Relaxed structures: P2/c InNbO4(110) on P-4m2 InGaAs2(100) [zincblende (110)]

2 cells of InNbO4(110) on 3 of InGaAs2(100), with [1-10] along [011]; the film is strained by −1.2% and −4.3% in the plane and +3.4% along its normal. The learned potential PET-MAD placed the film on the substrate, for up to three pairs of terminations. DFT then relaxed up to 6 Å on each side of the interface, with the rest of the substrate held and the rest of the film rigid, and the same atoms of each slab alone.

The strained slab of P2/c InNbO4(110) alone (20 In, 20 Nb and 80 O atoms), relaxed in r2SCAN+rVV10:
120
Lattice="4.1287 5.929 0 -8.2574 5.929 0 0 0 33.6" pbc="T T F"
O 2.509 3.631 7.219
O -1.619 6.595 7.219
O -3.331 3.079 7.273
O -7.459 6.043 7.273
In -2.451 4.828 7.923
In -6.579 7.793 7.923
Nb -0.6 7.966 8.026
Nb -4.728 10.931 8.026
O 2.384 6.345 8.405
O -1.744 9.309 8.405
O -0.563 4.264 8.547
O -4.692 7.228 8.547
O -0.069 7.258 9.668
O -4.198 10.223 9.668
O 0.684 2.124 9.778
O -3.445 5.089 9.778
Nb -0.127 3.829 10.258
Nb -4.256 6.794 10.258
In 1.918 6.849 10.368
In -2.211 9.814 10.368
O -1.93 2.934 10.634
O 1.467 4.789 10.579
O -6.058 5.899 10.634
O -2.662 7.754 10.579
O -1.184 5.109 11.435
O -5.313 8.073 11.435
O 3.618 6.258 11.545
O -0.51 9.222 11.545
Nb -2.988 4.168 11.81
Nb -7.117 7.133 11.81
In -1.026 7.135 11.771
In -5.155 10.1 11.771
O 0.404 2.924 12.24
O -3.725 5.888 12.24
O 1.005 6.914 12.423
O -3.124 9.878 12.423
O -2.462 3.63 13.511
O -6.59 6.594 13.511
O 2.313 4.633 13.677
O -1.816 7.598 13.677
In -0.427 3.412 14.137
In -4.555 6.376 14.137
Nb 1.573 6.357 14.11
Nb -2.555 9.321 14.11
O -0.934 1.345 14.394
O -5.062 4.309 14.394
O -0.25 5.443 14.443
O -4.378 8.408 14.443
O 0.513 7.574 15.317
O -3.616 10.538 15.317
O 1.198 2.781 15.366
O -2.931 5.745 15.366
In -3.438 3.678 15.622
In -7.567 6.642 15.622
Nb -1.309 6.661 15.652
Nb -5.437 9.625 15.652
O 2.076 5.419 16.082
O -2.053 8.383 16.082
O -1.404 3.46 16.251
O -5.532 6.425 16.251
O -0.799 6.106 17.352
O -4.927 9.071 17.352
O -0.153 1.181 17.517
O -4.281 4.145 17.517
Nb -0.892 2.904 17.95
Nb -5.021 5.869 17.95
In 1.237 5.888 17.978
In -2.892 8.853 17.978
O 0.73 3.821 18.235
O -3.399 6.786 18.235
O -2.715 1.991 18.284
O -6.844 4.955 18.284
O -1.952 4.121 19.158
O 2.861 5.257 19.207
O -6.081 7.086 19.158
O -1.268 8.222 19.207
Nb -3.774 3.208 19.493
Nb -7.903 6.173 19.493
In -1.775 6.154 19.463
In -5.903 9.118 19.463
O -0.39 1.966 19.923
O -4.518 4.931 19.923
O 0.26 5.936 20.092
O -3.869 8.901 20.092
O -3.207 2.651 21.181
O -7.336 5.616 21.181
O 1.531 3.678 21.353
O -2.598 6.642 21.353
In -1.176 2.429 21.826
In -5.304 5.394 21.826
Nb 0.788 5.391 21.787
Nb -3.341 8.356 21.787
O 2.433 6.272 22.066
O -1.696 9.236 22.066
O -1.011 4.45 22.17
O -5.14 7.415 22.17
O 0.46 1.806 23.01
O -3.669 4.771 23.01
O -0.276 6.626 22.965
O -4.405 9.59 22.965
In 0.012 8.637 23.228
In -4.117 11.601 23.228
Nb -2.079 5.736 23.342
Nb -6.208 8.7 23.342
O 1.236 4.469 23.827
O -2.893 7.434 23.827
O -2.131 2.301 23.928
O -6.26 5.266 23.928
O -1.652 5.288 25.047
O -5.78 8.253 25.047
O 3.681 6.18 25.191
O -0.447 9.144 25.191
Nb -1.595 1.59 25.569
Nb -5.724 4.555 25.569
In 0.241 4.738 25.669
In -3.888 7.703 25.669
O 1.135 6.474 26.32
O -2.994 9.438 26.32
O -0.573 2.965 26.365
O -4.702 5.93 26.365

The interface (36 As, 18 Ga, 38 In, 20 Nb and 80 O atoms), relaxed in r2SCAN+rVV10:
192
Lattice="4.1287 5.929 0 -8.2574 5.929 0 0 0 57.6" pbc="T T F"
As -0.004 1.472 6.815
As -4.133 7.401 6.815
As -0.004 7.401 6.815
Ga -2.068 2.571 7.584
Ga -6.197 8.5 7.584
Ga -2.068 8.5 7.584
In 0.001 0.029 9.05
In -4.128 5.958 9.05
In 0.001 5.958 9.05
As -2.065 4.346 9.245
As 2.063 4.346 9.245
As -2.065 10.274 9.245
As 0.002 1.565 11.221
As -4.127 7.494 11.221
As 0.002 7.494 11.221
Ga -2.063 2.944 11.286
Ga -6.191 8.873 11.286
Ga -2.063 8.873 11.286
In 0 0 13.322
As -2.064 4.327 13.322
As 2.064 4.327 13.322
In -4.129 5.929 13.322
In 0 5.929 13.322
As -2.064 10.256 13.322
As 0 1.602 15.386
Ga -2.064 2.965 15.386
Ga 2.064 2.965 15.386
As -4.129 7.531 15.386
As 0 7.531 15.386
Ga -2.064 8.893 15.386
In 0 0 17.451
As -2.064 4.327 17.451
As 2.064 4.327 17.451
In -4.129 5.929 17.451
In 0 5.929 17.451
As -2.064 10.256 17.451
As 0 1.602 19.515
Ga -2.064 2.965 19.515
Ga 2.064 2.965 19.515
As -4.129 7.531 19.515
As 0 7.531 19.515
Ga -2.064 8.893 19.515
In 0 0 21.579
As -2.064 4.327 21.579
As 2.064 4.327 21.579
In -4.129 5.929 21.579
In 0 5.929 21.579
As -2.064 10.256 21.579
As 0 1.602 23.644
Ga -2.064 2.965 23.644
Ga 2.064 2.965 23.644
As -4.129 7.531 23.644
As 0 7.531 23.644
Ga -2.064 8.893 23.644
In 0.028 0.042 25.734
As -2.08 4.311 25.687
As 2.093 4.357 25.721
In -4.147 5.912 25.7
In -0.008 5.914 25.714
As -2.077 10.234 25.694
Ga -2.161 2.914 27.712
As 0.042 1.748 27.762
As -4.11 7.481 27.782
As -0.034 7.46 27.816
Ga -6.073 8.908 27.776
Ga -2.068 8.901 27.766
In -8.05 5.835 29.528
As -2.182 4.262 29.711
In -0.026 5.604 29.675
In -4.411 5.783 29.745
As 2.24 4.357 29.867
As -2.133 9.919 29.932
O -5.357 7.103 31.282
O 0.112 0.41 31.72
O -0.729 5.889 31.7
O -3.861 3.669 32.154
In -4.813 10.255 32.299
Nb -2.354 4.739 32.397
Nb -6.66 7.201 32.521
In -0.241 7.672 32.504
O 1.385 3.118 32.817
O -3.146 6.295 32.864
O 1.721 7.146 32.981
O -2.782 10.088 33.038
O -1.632 3.984 33.933
O -5.931 6.641 34.156
O 2.924 4.902 34.252
O -1.248 7.921 34.281
In 0.331 3.708 34.638
Nb 2.242 6.669 34.647
Nb -1.976 9.692 34.642
O -0.177 1.607 34.767
In -3.906 6.639 34.791
O -4.378 4.537 34.929
O 0.404 5.743 35.003
O -3.756 8.671 35.078
O 1.187 7.885 35.837
O -2.97 10.812 35.94
O 1.846 3.045 35.957
O -2.25 6.008 35.964
In -2.755 3.966 36.187
In -6.938 6.92 36.198
Nb -0.642 6.965 36.223
Nb -4.792 9.902 36.241
O 2.777 5.742 36.644
O -1.384 8.674 36.657
O -0.723 3.694 36.795
O -4.887 6.696 36.827
O -0.11 6.397 37.919
O -4.238 9.361 37.919
O 0.536 1.471 38.084
O -3.592 4.436 38.084
Nb -0.203 3.195 38.517
Nb -4.332 6.16 38.517
In 1.926 6.179 38.545
In -2.203 9.144 38.545
O 1.419 4.112 38.801
O -2.71 7.077 38.801
O -2.026 2.282 38.851
O -6.155 5.246 38.851
O -1.263 4.412 39.725
O -5.392 7.377 39.725
O 3.55 5.548 39.773
O -0.579 8.512 39.773
In -1.086 6.445 40.03
In -5.214 9.409 40.03
Nb -3.085 3.499 40.059
Nb -7.214 6.464 40.059
O 0.299 2.257 40.49
O -3.829 5.222 40.49
O 0.948 6.227 40.659
O -3.18 9.192 40.659
O -2.575 2.944 41.76
O -6.704 5.909 41.76
O 2.2 3.948 41.925
O -1.929 6.912 41.925
In -0.54 2.727 42.386
In -4.668 5.691 42.386
Nb 1.46 5.672 42.358
Nb -2.669 8.636 42.358
O 3.082 6.589 42.642
O -1.047 9.553 42.642
O -0.363 4.758 42.691
O -4.492 7.723 42.691
O 1.085 2.095 43.614
O -3.044 5.06 43.614
O 0.4 6.888 43.566
O -3.729 9.853 43.566
In -3.551 2.992 43.871
In -7.68 5.957 43.871
Nb -1.422 5.975 43.9
Nb -5.551 8.94 43.9
O 1.962 4.734 44.33
O -2.166 7.698 44.33
O -1.517 2.775 44.499
O -5.646 5.739 44.499
O -0.855 5.418 45.588
O -4.984 8.383 45.588
O -0.246 0.516 45.761
O -4.374 3.48 45.761
Nb -0.988 2.23 46.195
Nb -5.117 5.194 46.195
In 1.176 5.196 46.233
In -2.952 8.161 46.233
O 0.657 3.11 46.474
O -3.472 6.075 46.474
O 1.341 7.218 46.578
O -2.787 10.182 46.578
O -2.053 3.464 47.372
O 2.812 4.573 47.418
O -6.181 6.429 47.372
O -1.317 7.538 47.418
In -1.764 5.475 47.636
In -5.893 8.439 47.636
Nb 0.273 8.503 47.749
Nb -3.856 11.467 47.749
O -0.541 1.308 48.235
O -4.669 4.272 48.235
O 0.221 5.069 48.335
O -3.908 8.033 48.335
O 0.7 8.056 49.455
O -3.428 11.02 49.455
O 1.905 3.018 49.598
O -2.224 5.982 49.598
Nb 0.757 4.358 49.977
Nb -3.372 7.322 49.977
In -1.536 1.577 50.077
In -5.664 4.541 50.077
O -0.642 3.312 50.728
O -4.77 6.276 50.728
O 1.779 5.732 50.773
O -2.35 8.697 50.773
